Relaxed surfaces of Hf4CN3 (R-3m)

Miller indices refer to the conventional cell with roughly a = 3.2 Å, c = 31.5 Å. A slab's termination, or an adsorbate's site, needn't be the most stable one. Unless it was free, the lattice is the bulk crystal's, which may come from another functional.

A (01-18) slab (5 C, 20 Hf and 15 N atoms), relaxed in r2SCAN:
40
Lattice="3.2227 0 0 0 12.8875 0 0 0 24.1728" pbc="T T F"
N 0 0.045 7.499
N 0 3.233 7.507
N 0 6.348 7.502
C 0 9.684 7.467
Hf 1.611 8.073 7.595
Hf 1.611 11.275 7.634
Hf 1.611 1.605 7.693
Hf 1.611 4.811 7.65
Hf 0 0.042 9.817
Hf 0 3.163 9.837
N 1.611 4.795 9.755
Hf 0 6.474 9.849
C 1.611 8.052 9.776
Hf 0 9.637 9.81
N 1.611 11.305 9.799
N 1.611 1.605 9.854
Hf 1.611 1.592 12.085
N 0 3.178 12.09
Hf 1.611 4.841 12.118
C 0 6.44 12.086
Hf 1.611 8.04 12.054
N 0 9.702 12.083
Hf 1.611 11.289 12.088
N 0 12.884 12.086
Hf 0 6.407 14.324
Hf 0 9.717 14.336
N 1.611 11.276 14.318
N 1.611 1.576 14.374
Hf 0 3.244 14.363
C 1.611 4.829 14.397
N 1.611 8.085 14.418
Hf 0 12.839 14.356
Hf 1.611 1.606 16.539
Hf 1.611 8.069 16.523
Hf 1.611 11.275 16.479
Hf 1.611 4.807 16.577
C 0 3.196 16.706
N 0 6.532 16.671
N 0 9.647 16.665
N 0 12.835 16.674

A (0 1 -1 11) slab (6 C, 24 Hf and 18 N atoms), relaxed in r2SCAN with the first 18 atoms held:
48
Lattice="3.2227 0 0 1.6114 14.6772 0 0 0 26.7027" pbc="T T F"
Hf 1.611 11.47 11.2
N 3.223 13.114 11.501
Hf 3.223 0.009 11.733
N 1.611 1.583 11.966
Hf 3.223 3.157 12.2
N 1.611 4.729 12.431
Hf 3.223 6.373 12.732
C 1.611 7.948 12.966
Hf 3.223 9.524 13.201
N 1.611 11.168 13.502
Hf 3.223 12.74 13.733
N 1.611 14.314 13.967
Hf 1.611 1.211 14.2
N 3.223 2.783 14.431
Hf 1.611 4.427 14.733
C 3.223 6.002 14.967
Hf 1.611 7.578 15.201
N 3.223 9.222 15.503
N 1.611 2.649 7.65
Hf 3.223 3.894 7.837
N 1.611 5.593 7.982
Hf 3.223 7.092 8.34
N 1.611 8.619 8.42
Hf 3.223 10.278 8.78
C 1.611 11.861 8.899
Hf 3.223 13.381 9.329
N 3.223 0.344 9.494
Hf 1.611 1.852 9.558
N 3.223 3.521 9.944
Hf 1.611 5.138 10.251
N 3.223 6.715 10.423
Hf 1.611 8.335 10.753
C 3.223 9.91 10.943
Hf 1.611 10.809 15.713
N 3.223 12.37 15.937
Hf 1.611 13.924 16.171
N 1.611 0.835 16.437
Hf 3.223 2.504 16.685
C 1.611 4.067 17.012
Hf 3.223 5.709 17.246
N 1.611 7.358 17.478
Hf 3.223 8.897 17.607
N 1.611 10.419 18.011
Hf 3.223 12.032 18.067
Hf 1.611 0.466 18.548
N 1.611 13.529 18.467
C 3.223 2.035 18.971
Hf 1.611 3.531 19.142

A (01-15) slab (8 C, 32 Hf and 24 N atoms), relaxed in r2SCAN:
64
Lattice="6.4455 0 0 1.6114 11.5036 0 0 0 25.2105" pbc="T T F"
N 4.834 2.596 7.659
Hf 3.267 1.296 7.956
Hf 6.403 1.296 7.956
N 3.222 11.258 8.197
N 6.445 11.26 8.162
Hf 1.618 9.698 8.605
Hf 4.828 9.7 8.607
C 3.222 8.134 8.747
C 6.445 8.139 8.765
Hf 1.612 6.598 9.17
Hf 4.834 6.61 9.168
N 3.213 4.958 9.401
N 6.455 4.961 9.4
Hf 4.835 3.491 9.528
Hf 1.612 3.474 9.704
N 3.227 1.825 10.038
N 6.442 1.826 10.037
Hf 1.61 0.228 10.41
Hf 4.835 0.245 10.413
N 1.61 10.166 10.714
N 4.835 10.168 10.714
Hf 3.223 8.558 11.057
Hf 6.446 8.558 11.07
C 1.61 6.986 11.298
C 4.835 6.991 11.298
Hf 3.229 5.436 11.68
Hf 6.439 5.43 11.677
N 1.611 3.785 11.884
N 4.835 3.782 11.869
Hf 3.236 2.237 12.252
Hf 6.432 2.234 12.25
N 1.613 0.684 12.577
N 4.833 0.662 12.633
Hf 1.625 10.616 12.96
Hf 4.821 10.613 12.959
N 3.222 9.068 13.342
N 6.446 9.065 13.327
Hf 1.618 7.42 13.533
Hf 4.827 7.414 13.531
C 3.222 5.859 13.912
C 6.446 5.864 13.913
Hf 1.611 4.292 14.141
Hf 4.834 4.292 14.154
N 3.221 2.682 14.497
N 6.447 2.684 14.497
Hf 1.611 1.101 14.797
Hf 4.836 1.118 14.801
N 1.614 11.024 15.173
N 4.83 11.025 15.173
Hf 6.445 9.376 15.507
Hf 3.222 9.359 15.683
N 1.602 7.889 15.811
N 4.844 7.892 15.809
Hf 3.223 6.24 16.043
Hf 6.445 6.252 16.041
C 1.612 4.711 16.445
C 4.835 4.716 16.463
Hf 3.229 3.15 16.604
Hf 6.439 3.152 16.605
N 1.612 1.589 17.048
N 4.835 1.592 17.013
Hf 0.043 0.05 17.254
Hf 3.178 0.05 17.254
N 3.223 10.254 17.551
